Relaxed structures: Pnnm RuP2(101) on Pm-3m BaSnO3(100)

1 cell of RuP2(101) on 2 of BaSnO3(100), with [010] along [011]; the film is strained by −0.6% and −1.0% in the plane and +0.4% along its normal. The learned potential PET-MAD placed the film on the substrate, for up to three pairs of terminations. DFT then relaxed up to 6 Å on each side of the interface, with the rest of the substrate held and the rest of the film rigid, and the same atoms of each slab alone.

The interface (10 Ba, 30 O, 36 P, 18 Ru and 10 Sn atoms), relaxed in r2SCAN+rVV10:
104
Lattice="4.1233 4.1233 0 -4.1233 4.1233 0 0 0 56" pbc="T T F"
O 2.059 2.06 7.247
O 2.059 6.183 7.247
Ba -4.122 4.122 7.371
Ba 0.001 4.122 7.371
O 0 2.06 9.307
O -2.061 4.122 9.307
O 2.062 4.122 9.307
Sn -2.063 6.183 9.286
O 0 6.183 9.307
Sn 2.061 6.183 9.286
O -2.063 2.062 11.356
O 2.061 2.062 11.356
Ba -0.003 4.12 11.385
Ba 4.121 4.12 11.385
Sn -2.062 2.062 13.42
O 0 2.062 13.42
Sn 2.062 2.062 13.42
O -2.062 4.123 13.42
O 2.062 4.123 13.42
O 0 6.185 13.42
Ba 0 0 15.481
O -2.062 2.062 15.481
O 2.062 2.062 15.481
Ba 0 4.123 15.481
Sn -2.062 2.062 17.543
O 0 2.062 17.543
Sn 2.062 2.062 17.543
O -2.062 4.123 17.543
O 2.062 4.123 17.543
O 0 6.185 17.543
Ba 0 0 19.605
O -2.062 2.062 19.605
O 2.062 2.062 19.605
Ba 0 4.123 19.605
O 2.093 4.125 21.564
O -0.003 6.168 21.571
O 0.007 2.068 21.707
O -2.065 4.131 21.709
Sn -2.044 6.197 21.67
Sn 2.052 6.178 21.682
Ba 0.068 4.109 23.599
Ba 0.004 8.223 23.626
O 2.209 2.309 23.78
O 1.839 6.037 23.753
O -1.843 4.175 25.196
O -0.075 1.912 25.314
Sn 1.87 1.893 25.799
Sn -1.953 2.296 25.839
O 1.393 4.407 26.116
O 0.104 7.047 26.18
P 1.277 4.231 27.739
P 0.022 7.166 27.82
P -0.945 4.199 28.312
Ru -2.028 6.197 28.365
P 0.025 1.04 28.638
Ru -2.01 2.154 28.625
P 2.014 2.834 30.463
P 0.909 5.773 30.49
Ru -1.109 4.722 30.695
Ru 3.071 4.845 30.845
P -0.039 2.744 31.238
P -3.189 3.734 31.171
P 1.933 4.877 32.904
P -1.164 5.916 32.898
Ru -0.12 3.84 33.313
Ru -0.121 7.962 33.315
P 0.919 1.764 33.727
P -2.172 2.811 33.724
P 2.933 3.877 35.427
P -0.163 4.916 35.421
Ru 0.881 2.84 35.836
Ru 0.88 6.962 35.838
P -1.172 1.81 36.247
P -2.204 4.887 36.251
P 0.837 3.916 37.944
P -0.19 7 37.95
Ru -2.242 5.963 38.36
Ru 1.88 5.962 38.361
P -0.172 0.81 38.77
P -1.204 3.887 38.774
P 1.837 2.915 40.467
P 0.811 6 40.473
Ru -1.242 4.963 40.883
Ru 2.88 4.962 40.884
P -0.204 2.886 41.297
P -3.295 3.933 41.294
P 1.811 4.999 42.997
P -1.286 6.038 42.991
Ru -0.242 3.963 43.406
Ru 3.88 3.961 43.407
P 0.796 1.886 43.82
P -2.295 2.933 43.817
P 2.827 3.977 45.517
P -0.255 5.017 45.515
Ru 0.775 2.955 45.89
Ru 0.764 7.073 45.89
P -1.284 1.914 46.322
P -2.312 5.003 46.321
P 0.802 3.98 48.209
P -0.254 7.051 48.215
Ru 1.779 1.867 48.319
Ru 1.856 6.073 48.319
P -0.255 0.937 48.747
P -1.328 3.98 48.742

The strained slab of Pnnm RuP2(101) alone (36 P and 18 Ru atoms), relaxed in r2SCAN+rVV10:
54
Lattice="4.1233 4.1233 0 -4.1233 4.1233 0 0 0 34.56" pbc="T T F"
P 1.107 4.1 6.886
P 0.033 7.15 6.888
Ru 2.041 6.132 7.26
Ru -1.999 6.214 7.259
P 0.045 1.026 7.506
P -1.015 4.088 7.506
P 2.121 3.054 9.306
P 1.079 6.134 9.307
Ru -0.953 0.978 9.717
Ru -0.969 5.086 9.717
P 0.064 3.024 10.133
P -3.015 4.069 10.132
P 2.088 5.134 11.824
P -1.008 6.173 11.818
Ru -4.089 4.096 12.235
Ru 0.036 4.097 12.233
P 1.074 2.021 12.647
P -2.017 3.068 12.644
P 3.089 4.134 14.347
P -0.008 5.173 14.341
Ru -3.088 3.096 14.758
Ru 1.036 3.097 14.756
P -1.017 2.067 15.167
P -2.049 5.144 15.17
P 0.992 4.173 16.864
P -0.034 7.257 16.87
Ru -2.088 2.095 17.281
Ru 2.036 2.097 17.28
P -0.017 1.067 17.69
P -1.049 4.144 17.694
P 1.992 3.172 19.387
P 0.966 6.256 19.393
Ru -1.088 1.095 19.804
Ru -1.087 5.22 19.803
P -0.049 3.143 20.217
P -3.139 4.19 20.214
P 1.966 5.256 21.917
P -1.131 6.295 21.91
Ru -0.087 0.095 22.328
Ru -0.087 4.22 22.326
P 0.952 2.143 22.74
P -2.139 3.19 22.737
P 2.982 4.234 24.437
P -0.099 5.274 24.435
Ru -3.204 3.206 24.81
Ru 0.931 3.212 24.81
P -1.129 2.171 25.242
P -2.157 5.26 25.241
P 0.957 4.237 27.129
P -0.099 7.308 27.135
Ru 1.934 2.124 27.239
Ru -2.111 2.206 27.239
P -0.1 1.194 27.667
P -1.173 4.237 27.662

The interface (10 Ba, 30 O, 36 P, 18 Ru and 10 Sn atoms), relaxed in r2SCAN+rVV10:
104
Lattice="4.1233 4.1233 0 -4.1233 4.1233 0 0 0 56" pbc="T T F"
O -0.001 2.059 7.008
Sn 2.06 2.06 7.026
O -2.059 4.122 7.008
O 2.064 4.122 7.008
O -0.001 6.182 7.008
Sn 2.06 6.184 7.026
Ba -0.002 4.12 8.999
Ba -0.002 8.243 8.999
O -2.062 6.184 9.053
O 2.062 6.184 9.053
O 0.001 2.061 11.109
O -2.059 4.122 11.109
O 2.064 4.122 11.109
Sn -2.061 6.183 11.114
O 0.001 6.184 11.109
Sn 2.062 6.183 11.114
Ba 0 0 13.169
O -2.062 2.062 13.169
O 2.062 2.062 13.169
Ba 0 4.123 13.169
Sn -2.062 2.062 15.231
O 0 2.062 15.231
Sn 2.062 2.062 15.231
O -2.062 4.123 15.231
O 2.062 4.123 15.231
O 0 6.185 15.231
Ba 0 0 17.292
O -2.062 2.062 17.292
O 2.062 2.062 17.292
Ba 0 4.123 17.292
Sn -2.062 2.062 19.354
O 0 2.062 19.354
Sn 2.062 2.062 19.354
O -2.062 4.123 19.354
O 2.062 4.123 19.354
O 0 6.185 19.354
Ba 0.004 0.005 21.384
O -2.057 2.079 21.395
Ba 0.007 4.131 21.391
O -2.055 6.184 21.482
Sn -2.047 2.075 23.398
O 2.084 4.183 23.539
O -0.034 2.073 23.563
Sn 2.069 2.072 23.551
O -2.061 4.09 23.58
O 0.06 6.181 23.564
O 2.08 2.13 25.523
Ba -0.001 8.223 25.526
Ba 0.036 4.141 25.59
O -2.031 2.133 26.199
P -1.773 2.182 27.844
P -2.732 5.282 28.31
Ru 3.437 4.331 28.63
Ru -0.788 4.223 28.683
P 1.361 3.282 28.836
P 0.265 6.303 28.853
P -0.639 1.109 30.677
P -1.688 4.186 30.721
Ru 0.411 3.15 31.091
Ru 0.4 7.258 31.093
P 1.424 5.203 31.497
P -1.656 6.249 31.512
P -0.669 3.199 33.194
P -3.766 4.238 33.188
Ru 1.4 2.161 33.605
Ru 1.401 6.286 33.604
P 2.439 4.209 34.018
P -0.652 5.256 34.015
P 0.331 2.199 35.718
P -2.766 3.238 35.712
Ru -1.723 5.284 36.129
Ru 2.401 5.285 36.127
P 0.348 4.256 36.538
P -0.684 7.332 36.541
P -1.766 2.238 38.235
P -2.792 5.322 38.241
Ru -0.723 4.284 38.652
Ru 3.402 4.285 38.65
P 1.349 3.256 39.061
P 0.316 6.332 39.064
P -0.766 1.237 40.758
P -1.792 4.322 40.764
Ru 0.277 3.284 41.175
Ru 0.279 7.408 41.174
P 1.317 5.332 41.588
P -1.774 6.379 41.584
P 0.235 0.237 43.281
P -0.792 3.321 43.287
Ru 1.278 2.283 43.698
Ru 1.279 6.408 43.697
P 2.317 4.332 44.111
P -0.774 5.378 44.108
P 0.224 2.299 45.808
P -2.857 3.339 45.806
Ru -1.838 5.395 46.181
Ru 2.296 5.4 46.18
P 0.237 4.359 46.613
P -0.791 7.448 46.612
P -1.801 2.302 48.5
P -2.857 5.373 48.505
Ru 3.299 4.313 48.61
Ru -0.746 4.395 48.61
P 1.265 3.382 49.038
P 0.192 6.425 49.033
